Relaxed structures: PtSe2 on Mo0.75W0.25Se2

In the stack, the two sheets are strained by up to about 3% to share a cell.

The stack (Mo12Pt13Se58W4), relaxed in r2SCAN+rVV10:
87
Lattice="13.266 0 0 -6.633 11.4887 0 0 0 23.4712" pbc="T T F"
Se 0.001 1.915 7.006
Se 3.315 1.916 7.007
Se 6.635 1.916 7.005
Se 9.948 1.916 7.007
Se -1.659 4.786 7.001
Se 1.658 4.785 7.004
Se 4.975 4.787 7.003
Se 8.291 4.786 7.005
Se -3.316 7.66 7.003
Se -0.001 7.659 7.004
Se 3.318 7.659 7.004
Se 6.631 7.66 7.007
Se -4.975 10.532 7.002
Se -1.658 10.531 7.002
Se 1.659 10.531 7.001
Se 4.975 10.53 7.005
Mo -1.658 2.878 8.664
W 1.658 2.871 8.664
Mo 4.977 2.878 8.663
W 8.292 2.873 8.664
Mo -3.313 5.743 8.66
Mo -0.006 5.739 8.659
Mo 3.321 5.739 8.662
Mo 6.627 5.742 8.664
Mo -4.976 8.625 8.661
W -1.659 8.617 8.656
Mo 1.659 8.62 8.658
W 4.974 8.616 8.663
Mo -6.628 11.486 8.664
Mo -3.32 11.486 8.661
Mo 0.008 11.486 8.659
Mo 3.313 11.485 8.663
Se 0.001 1.916 10.324
Se 3.319 1.916 10.321
Se 6.638 1.914 10.322
Se 9.948 1.915 10.322
Se -1.663 4.79 10.32
Se 1.655 4.784 10.32
Se 4.974 4.786 10.328
Se 8.29 4.789 10.324
Se -3.316 7.666 10.313
Se -0.004 7.658 10.308
Se 3.315 7.655 10.32
Se 6.631 7.661 10.322
Se -4.971 10.534 10.323
Se -1.653 10.53 10.311
Se 1.66 10.526 10.318
Se 4.975 10.528 10.324
Se 11.535 0.76 13.81
Se 1.84 1.642 13.81
Se 5.41 2.529 13.811
Se 8.983 3.41 13.81
Se -0.706 4.292 13.813
Se 2.866 5.179 13.812
Se 6.432 6.059 13.81
Se -3.261 6.939 13.817
Se 0.313 7.831 13.821
Se 3.883 8.715 13.813
Se 7.45 9.593 13.812
Se -2.246 10.48 13.819
Se 1.328 11.37 13.816
Pt 0.31 0.17 15.143
Pt 3.881 1.056 15.144
Pt 7.453 1.938 15.145
Pt 11.024 2.821 15.143
Pt 1.331 3.705 15.143
Pt 4.902 4.589 15.145
Pt 8.473 5.471 15.145
Pt -1.22 6.355 15.147
Pt 2.352 7.24 15.146
Pt 5.923 8.123 15.144
Pt -3.772 9.007 15.146
Pt -0.201 9.893 15.147
Pt 3.372 10.775 15.144
Se 5.922 0.466 16.478
Se 9.493 1.349 16.477
Se -0.2 2.232 16.476
Se 3.372 3.116 16.477
Se 6.943 4 16.478
Se -2.752 4.883 16.477
Se 0.823 5.766 16.477
Se 4.393 6.65 16.478
Se 7.962 7.534 16.479
Se -1.731 8.418 16.477
Se 1.841 9.303 16.477
Se 5.412 10.186 16.476
Se -4.282 11.069 16.476
